Relaxed structures: Pnma Ni2Si(001) on Cmc21 Mg2PN3(100)

3 cells of Ni2Si(001) on 2 of Mg2PN3(100), with [100] along [001]; the film is strained by +1.6% and −4.6% in the plane and +1.4% along its normal. The learned potential PET-MAD placed the film on the substrate, for up to three pairs of terminations. DFT then relaxed up to 6 Å on each side of the interface, with the rest of the substrate held and the rest of the film rigid, and the same atoms of each slab alone.

The strained slab of Pnma Ni2Si(001) alone (48 Ni and 24 Si atoms), relaxed in r2SCAN+rVV10:
72
Lattice="4.6866 0 0 0 11.2738 0 0 0 26.88" pbc="T T F"
Ni 2.557 0.448 6.798
Ni 2.557 4.206 6.798
Ni 2.558 7.963 6.798
Si 3.733 2.326 7.243
Si 3.733 6.085 7.243
Si 3.733 9.842 7.243
Ni 1.286 2.326 7.744
Ni 1.286 6.084 7.744
Ni 1.286 9.842 7.744
Ni 4.443 0.448 8.45
Ni 4.443 4.205 8.45
Ni 4.443 7.963 8.45
Si 1.962 0.448 8.952
Si 1.962 4.205 8.952
Si 1.962 7.963 8.952
Ni 3.166 2.326 9.61
Ni 3.166 6.084 9.61
Ni 3.166 9.842 9.61
Ni 0.816 2.327 10.195
Ni 0.816 6.085 10.195
Ni 0.816 9.843 10.195
Si 4.313 0.448 10.804
Si 4.313 4.205 10.804
Si 4.313 7.963 10.804
Ni 2.092 0.448 11.267
Ni 2.092 4.206 11.267
Ni 2.092 7.964 11.267
Ni 3.717 2.326 12.061
Ni 3.717 6.084 12.062
Ni 3.717 9.842 12.061
Si 1.477 2.327 12.491
Si 1.477 6.085 12.491
Si 1.477 9.843 12.491
Ni 0.326 0.444 13.136
Ni 0.326 4.202 13.136
Ni 0.326 7.959 13.136
Ni 2.668 0.446 13.739
Ni 2.668 4.204 13.739
Ni 2.668 7.962 13.739
Si 3.818 2.329 14.384
Si 3.818 6.087 14.384
Si 3.818 9.845 14.384
Ni 1.37 2.313 14.812
Ni 1.37 6.071 14.812
Ni 1.37 9.829 14.812
Ni 4.462 0.443 15.596
Ni 4.462 4.201 15.596
Ni 4.462 7.959 15.596
Si 2.015 0.438 16.05
Si 2.015 4.196 16.05
Si 2.015 7.954 16.05
Ni 3.178 2.319 16.672
Ni 3.178 6.077 16.672
Ni 3.178 9.835 16.672
Ni 0.839 2.318 17.237
Ni 0.839 6.076 17.237
Ni 0.839 9.834 17.237
Si 4.346 0.44 17.9
Si 4.346 4.198 17.9
Si 4.346 7.956 17.9
Ni 2.138 0.438 18.399
Ni 2.138 4.196 18.399
Ni 2.138 7.954 18.399
Ni 3.668 2.318 19.124
Ni 3.668 6.076 19.124
Ni 3.668 9.834 19.124
Si 1.407 2.318 19.568
Si 1.407 6.076 19.568
Si 1.407 9.834 19.568
Ni 0.255 0.439 20.058
Ni 0.255 4.197 20.058
Ni 0.255 7.955 20.058

The interface (32 Mg, 48 N, 48 Ni, 16 P and 24 Si atoms), relaxed in r2SCAN+rVV10:
168
Lattice="4.6866 0 0 0 11.2738 0 0 0 46.08" pbc="T T F"
Mg 2.381 1.897 6.732
Mg 0.037 3.744 6.733
Mg 2.381 7.534 6.732
Mg 0.037 9.381 6.733
N 4.471 1.73 6.836
N 2.129 3.909 6.837
N 4.471 7.367 6.836
N 2.129 9.546 6.837
N 1.771 0.615 8.227
P 0.104 0.933 8.203
P 2.447 4.706 8.205
N 4.113 5.025 8.228
N 1.771 6.251 8.227
P 0.104 6.57 8.203
P 2.447 10.343 8.205
N 4.113 10.662 8.228
N 4.456 1.713 9.592
N 2.111 3.925 9.592
N 4.456 7.35 9.592
N 2.111 9.562 9.592
Mg 2.335 1.876 9.821
Mg 4.677 3.761 9.819
Mg 2.335 7.513 9.821
Mg 4.677 9.398 9.819
Mg 4.679 0.936 11.494
Mg 2.336 4.701 11.494
Mg 4.679 6.573 11.494
Mg 2.336 10.338 11.494
N 2.107 1.11 11.717
N 4.45 4.527 11.717
N 2.107 6.747 11.717
N 4.45 10.164 11.717
P 2.444 1.905 13.08
N 4.107 2.199 13.08
N 1.763 3.438 13.08
P 0.101 3.732 13.08
P 2.444 7.542 13.08
N 4.107 7.836 13.08
N 1.763 9.075 13.08
P 0.101 9.368 13.08
N 2.107 1.11 14.443
N 4.45 4.527 14.443
N 2.107 6.747 14.443
N 4.45 10.164 14.443
Mg 4.679 0.936 14.665
Mg 2.336 4.701 14.665
Mg 4.679 6.573 14.665
Mg 2.336 10.338 14.665
Mg 2.336 1.882 16.344
Mg 4.679 3.755 16.344
Mg 2.336 7.519 16.344
Mg 4.679 9.392 16.344
N 4.45 1.709 16.566
N 2.107 3.928 16.566
N 4.45 7.346 16.566
N 2.107 9.565 16.566
N 1.763 0.62 17.929
P 0.101 0.913 17.929
P 2.444 4.724 17.929
N 4.107 5.017 17.929
N 1.763 6.257 17.929
P 0.101 6.55 17.929
P 2.444 10.361 17.929
N 4.107 10.654 17.929
N 4.45 1.709 19.292
N 2.107 3.928 19.292
N 4.45 7.346 19.292
N 2.107 9.565 19.292
Mg 2.331 1.886 19.524
Mg 4.682 3.752 19.505
Mg 2.337 7.517 19.504
Mg 4.675 9.393 19.515
Mg 4.67 0.975 21.215
Mg 2.345 4.689 21.217
Mg 0.001 6.533 21.178
Mg 2.332 10.359 21.187
N 2.101 1.118 21.441
N 4.462 4.498 21.387
N 2.11 6.745 21.39
N 4.445 10.19 21.43
P 2.464 7.527 22.75
N 4.128 7.821 22.747
P 0.112 9.33 22.735
P 2.432 1.944 22.802
N 4.096 2.207 22.805
N 1.77 3.462 22.803
P 0.102 3.761 22.802
N 1.77 9.076 22.759
N 4.454 4.578 24.118
N 2.138 6.7 24.091
N 4.438 10.14 24.141
N 2.052 1.135 24.17
Mg 4.614 0.976 24.392
Mg 0.099 6.552 24.361
Mg 2.221 10.38 24.351
Mg 2.371 4.599 24.535
Ni 2.854 7.441 25.715
Si 4.365 9.479 25.868
Ni 1.817 1.872 26.096
Ni 2.089 9.46 26.612
Si 4.003 1.993 26.778
Si 3.736 5.795 26.861
Ni 0.43 3.952 27.219
Ni 0.316 7.717 27.231
Ni 0.349 11.223 27.242
Ni 2.773 3.857 27.708
Ni 2.741 0.196 27.866
Ni 2.68 7.569 28.1
Si 1.484 2.012 28.382
Si 1.481 5.722 28.365
Si 1.451 9.536 28.677
Ni 3.886 9.54 28.933
Ni 3.968 2.016 29.044
Ni 3.988 5.707 29.065
Ni 0.91 3.859 29.716
Ni 0.843 0.169 29.752
Ni 0.842 7.612 29.775
Si 3.293 0.115 30.184
Si 3.328 3.866 30.208
Si 3.337 7.645 30.265
Ni 2.139 2 30.825
Ni 2.133 5.74 30.816
Ni 2.137 9.53 30.884
Ni 4.484 9.522 31.436
Ni 4.49 2.004 31.477
Ni 4.488 5.754 31.484
Si 0.963 0.117 32.099
Si 0.963 3.875 32.099
Si 0.963 7.633 32.099
Ni 3.202 0.132 32.527
Ni 3.202 3.89 32.527
Ni 3.202 7.648 32.527
Ni 1.598 2.011 33.323
Ni 1.598 5.769 33.323
Ni 1.598 9.527 33.323
Si 3.836 2.027 33.752
Si 3.836 5.785 33.752
Si 3.836 9.543 33.752
Ni 0.3 0.143 34.396
Ni 0.3 3.901 34.396
Ni 0.3 7.659 34.396
Ni 2.64 0.146 34.956
Ni 2.64 3.904 34.956
Ni 2.64 7.662 34.956
Si 1.505 2.026 35.659
Si 1.505 5.784 35.659
Si 1.505 9.541 35.659
Ni 3.928 2.026 36.053
Ni 3.928 5.784 36.053
Ni 3.928 9.542 36.053
Ni 0.855 0.147 36.839
Ni 0.855 3.905 36.839
Ni 0.855 7.663 36.839
Si 3.25 0.148 37.222
Si 3.25 3.906 37.222
Si 3.25 7.664 37.222
Ni 2.114 2.027 38.077
Ni 2.114 5.785 38.077
Ni 2.114 9.543 38.077
Ni 4.482 2.027 38.459
Ni 4.482 5.785 38.459
Ni 4.482 9.543 38.459
Si 0.935 0.148 39.163
Si 0.935 3.906 39.163
Si 0.935 7.664 39.163
Ni 3.219 0.148 39.408
Ni 3.219 3.906 39.408
Ni 3.219 7.663 39.408

The strained slab of Pnma Ni2Si(001) alone (48 Ni and 24 Si atoms), relaxed in r2SCAN+rVV10:
72
Lattice="4.6866 0 0 0 11.2738 0 0 0 26.88" pbc="T T F"
Ni 1.644 2.008 6.928
Ni 1.644 5.764 6.928
Ni 1.644 9.523 6.928
Si 3.916 2.007 7.173
Si 3.916 5.764 7.173
Si 3.917 9.523 7.173
Ni 0.355 0.128 7.867
Ni 0.353 3.886 7.867
Ni 0.355 7.643 7.867
Ni 2.72 0.127 8.25
Ni 2.719 3.885 8.252
Ni 2.72 7.643 8.25
Si 1.519 2.006 9.108
Si 1.519 5.765 9.108
Si 1.518 9.522 9.108
Ni 3.928 2.006 9.514
Ni 3.928 5.765 9.514
Ni 3.927 9.522 9.514
Ni 0.852 0.127 10.288
Ni 0.853 3.885 10.288
Ni 0.852 7.643 10.288
Si 3.293 0.128 10.704
Si 3.295 3.886 10.704
Si 3.294 7.644 10.704
Ni 2.145 2.007 11.367
Ni 2.145 5.765 11.367
Ni 2.145 9.523 11.367
Ni 4.489 2.009 11.977
Ni 4.489 5.767 11.977
Ni 4.489 9.525 11.977
Si 0.967 0.126 12.616
Si 0.967 3.884 12.616
Si 0.967 7.642 12.616
Ni 3.206 0.141 13.043
Ni 3.206 3.899 13.043
Ni 3.206 7.657 13.043
Ni 1.602 2.02 13.839
Ni 1.602 5.778 13.839
Ni 1.602 9.536 13.839
Si 3.84 2.036 14.268
Si 3.84 5.794 14.268
Si 3.84 9.552 14.268
Ni 0.304 0.152 14.913
Ni 0.304 3.91 14.913
Ni 0.304 7.668 14.913
Ni 2.644 0.155 15.473
Ni 2.644 3.913 15.473
Ni 2.644 7.671 15.473
Si 1.509 2.034 16.175
Si 1.509 5.792 16.175
Si 1.509 9.55 16.175
Ni 3.932 2.035 16.569
Ni 3.932 5.793 16.569
Ni 3.932 9.551 16.569
Ni 0.859 0.156 17.356
Ni 0.859 3.914 17.356
Ni 0.859 7.671 17.356
Si 3.254 0.157 17.739
Si 3.254 3.915 17.739
Si 3.254 7.673 17.739
Ni 2.118 2.035 18.594
Ni 2.118 5.793 18.594
Ni 2.118 9.551 18.594
Ni 4.486 2.035 18.975
Ni 4.486 5.793 18.975
Ni 4.486 9.551 18.975
Si 0.939 0.157 19.68
Si 0.939 3.914 19.68
Si 0.939 7.672 19.68
Ni 3.224 0.156 19.925
Ni 3.224 3.914 19.925
Ni 3.224 7.672 19.925

The interface (32 Mg, 48 N, 48 Ni, 16 P and 24 Si atoms), relaxed in r2SCAN+rVV10:
168
Lattice="4.6866 0 0 0 11.2738 0 0 0 46.08" pbc="T T F"
Mg 2.381 1.897 6.751
Mg 0.037 3.744 6.752
Mg 2.381 7.534 6.751
Mg 0.037 9.381 6.752
N 4.471 1.73 6.855
N 2.129 3.909 6.856
N 4.471 7.367 6.855
N 2.129 9.546 6.856
N 1.771 0.615 8.246
P 0.104 0.933 8.222
P 2.447 4.706 8.223
N 4.113 5.025 8.246
N 1.771 6.251 8.246
P 0.104 6.57 8.222
P 2.447 10.343 8.223
N 4.113 10.662 8.246
N 4.456 1.713 9.611
N 2.111 3.925 9.611
N 4.456 7.35 9.611
N 2.111 9.562 9.611
Mg 2.335 1.876 9.839
Mg 4.677 3.761 9.838
Mg 2.335 7.513 9.839
Mg 4.677 9.398 9.838
Mg 4.679 0.936 11.513
Mg 2.336 4.701 11.513
Mg 4.679 6.573 11.513
Mg 2.336 10.338 11.513
N 2.107 1.11 11.735
N 4.45 4.527 11.735
N 2.107 6.747 11.735
N 4.45 10.164 11.735
P 2.444 1.905 13.098
N 4.107 2.199 13.098
N 1.763 3.438 13.098
P 0.101 3.732 13.098
P 2.444 7.542 13.098
N 4.107 7.836 13.098
N 1.763 9.075 13.098
P 0.101 9.368 13.098
N 2.107 1.11 14.461
N 4.45 4.527 14.461
N 2.107 6.747 14.461
N 4.45 10.164 14.461
Mg 4.679 0.936 14.684
Mg 2.336 4.701 14.684
Mg 4.679 6.573 14.684
Mg 2.336 10.338 14.684
Mg 2.336 1.882 16.363
Mg 4.679 3.755 16.363
Mg 2.336 7.519 16.363
Mg 4.679 9.392 16.363
N 4.45 1.709 16.585
N 2.107 3.928 16.585
N 4.45 7.346 16.585
N 2.107 9.565 16.585
N 1.763 0.62 17.948
P 0.101 0.913 17.948
P 2.444 4.724 17.948
N 4.107 5.017 17.948
N 1.763 6.257 17.948
P 0.101 6.55 17.948
P 2.444 10.361 17.948
N 4.107 10.654 17.948
N 4.45 1.709 19.311
N 2.107 3.928 19.311
N 4.45 7.346 19.311
N 2.107 9.565 19.311
Mg 2.334 1.883 19.519
Mg 4.671 3.749 19.549
Mg 2.349 7.521 19.485
Mg 4.672 9.391 19.564
Mg 4.675 0.949 21.198
Mg 0.013 6.473 21.151
Mg 2.327 10.331 21.249
Mg 2.322 4.623 21.274
N 2.12 6.664 21.273
N 2.112 1.114 21.407
N 4.455 4.431 21.536
N 4.438 10.19 21.535
P 2.425 7.403 22.674
N 4.1 7.722 22.669
N 1.769 8.966 22.717
P 2.435 1.789 22.842
P 0.12 9.206 22.765
N 4.097 2.11 22.88
N 1.759 3.326 22.923
P 0.11 3.625 22.897
N 2.047 6.581 23.952
N 2.097 0.813 24.085
Mg 0.005 0.645 24.21
N 4.447 4.483 24.263
N 4.47 9.847 24.261
Mg 2.318 4.665 24.404
Mg 0.014 6.634 24.36
Mg 2.315 10.056 24.489
Si 4.537 8.955 25.963
Si 4.532 4.625 26.114
Ni 2.022 1.185 26.172
Si 4.33 1.239 26.588
Ni 2.189 8.659 26.622
Ni 2.2 4.899 26.807
Ni 4.077 6.801 26.982
Ni 3.679 10.503 27.401
Ni 3.638 3.099 27.498
Si 1.419 10.565 27.604
Si 1.372 2.977 27.659
Si 1.77 6.807 27.862
Ni 0.411 8.632 28.413
Ni 0.403 4.978 28.468
Ni 0.433 1.11 28.614
Ni 2.752 1.129 28.851
Ni 2.77 8.647 29.071
Ni 2.766 4.91 29.175
Si 3.969 6.788 29.575
Si 3.932 10.54 29.717
Si 3.938 3.002 29.763
Ni 1.505 2.99 30.075
Ni 1.485 6.788 30.143
Ni 1.51 10.54 30.068
Ni 4.546 4.911 30.933
Ni 4.542 8.647 30.905
Ni 4.566 1.128 30.97
Si 2.124 1.132 31.304
Si 2.062 4.892 31.387
Si 2.079 8.663 31.36
Ni 3.254 3.018 31.997
Ni 3.254 6.776 31.997
Ni 3.254 10.534 31.997
Ni 0.911 3.016 32.599
Ni 0.911 6.774 32.599
Ni 0.911 10.532 32.599
Si 4.445 1.133 33.246
Si 4.445 4.891 33.246
Si 4.445 8.649 33.246
Ni 2.207 1.148 33.674
Ni 2.207 4.906 33.674
Ni 2.207 8.664 33.674
Ni 3.793 3.018 34.456
Ni 3.793 6.776 34.456
Ni 3.793 10.534 34.456
Si 1.547 3.025 34.868
Si 1.547 6.783 34.868
Si 1.547 10.541 34.868
Ni 0.38 1.143 35.547
Ni 0.38 4.901 35.547
Ni 0.38 8.659 35.547
Ni 2.724 1.146 36.134
Ni 2.724 4.904 36.134
Ni 2.724 8.662 36.134
Si 3.883 3.025 36.771
Si 3.883 6.783 36.771
Si 3.883 10.541 36.771
Ni 1.42 3.025 37.124
Ni 1.42 6.783 37.124
Ni 1.42 10.541 37.124
Ni 4.496 1.147 38.027
Ni 4.496 4.904 38.027
Ni 4.496 8.662 38.027
Si 2.011 1.147 38.61
Si 2.011 4.905 38.61
Si 2.011 8.663 38.61
Ni 3.21 3.025 38.942
Ni 3.21 6.783 38.942
Ni 3.21 10.541 38.942
Ni 0.827 3.027 39.393
Ni 0.827 6.785 39.393
Ni 0.827 10.543 39.393

The strained slab of Pnma Ni2Si(001) alone (48 Ni and 24 Si atoms), relaxed in r2SCAN+rVV10:
72
Lattice="4.6866 0 0 0 11.2738 0 0 0 26.88" pbc="T T F"
Si 4.529 1.119 6.833
Si 4.529 4.876 6.833
Si 4.529 8.635 6.833
Ni 2.192 1.119 7.197
Ni 2.192 4.877 7.197
Ni 2.192 8.634 7.197
Ni 3.764 2.998 7.93
Ni 3.764 6.756 7.93
Ni 3.764 10.514 7.93
Si 1.517 2.998 8.303
Si 1.517 6.756 8.303
Si 1.516 10.514 8.303
Ni 0.421 1.119 9.057
Ni 0.421 4.877 9.057
Ni 0.421 8.635 9.057
Ni 2.776 1.118 9.627
Ni 2.776 4.876 9.627
Ni 2.776 8.634 9.627
Si 3.956 2.997 10.261
Si 3.956 6.755 10.261
Si 3.956 10.513 10.261
Ni 1.507 2.997 10.678
Ni 1.507 6.755 10.679
Ni 1.507 10.513 10.678
Ni 4.565 1.118 11.498
Ni 4.565 4.876 11.498
Ni 4.565 8.634 11.498
Si 2.108 1.119 11.925
Si 2.108 4.877 11.925
Si 2.108 8.634 11.925
Ni 3.283 2.998 12.57
Ni 3.283 6.756 12.57
Ni 3.283 10.514 12.57
Ni 0.94 2.997 13.172
Ni 0.94 6.755 13.172
Ni 0.94 10.513 13.172
Si 4.474 1.113 13.818
Si 4.474 4.871 13.818
Si 4.474 8.629 13.818
Ni 2.235 1.129 14.246
Ni 2.235 4.886 14.246
Ni 2.235 8.644 14.246
Ni 3.822 2.998 15.028
Ni 3.822 6.756 15.028
Ni 3.822 10.514 15.028
Si 1.576 3.006 15.44
Si 1.576 6.763 15.44
Si 1.576 10.521 15.44
Ni 0.408 1.123 16.119
Ni 0.408 4.881 16.119
Ni 0.408 8.639 16.119
Ni 2.753 1.127 16.707
Ni 2.753 4.885 16.707
Ni 2.753 8.643 16.707
Si 3.912 3.006 17.343
Si 3.912 6.763 17.343
Si 3.912 10.521 17.343
Ni 1.449 3.005 17.696
Ni 1.449 6.763 17.696
Ni 1.449 10.521 17.696
Ni 4.525 1.127 18.599
Ni 4.525 4.885 18.599
Ni 4.525 8.643 18.599
Si 2.039 1.128 19.183
Si 2.039 4.886 19.183
Si 2.039 8.643 19.183
Ni 3.239 3.006 19.515
Ni 3.239 6.764 19.515
Ni 3.239 10.522 19.515
Ni 0.856 3.007 19.965
Ni 0.856 6.765 19.965
Ni 0.856 10.523 19.965
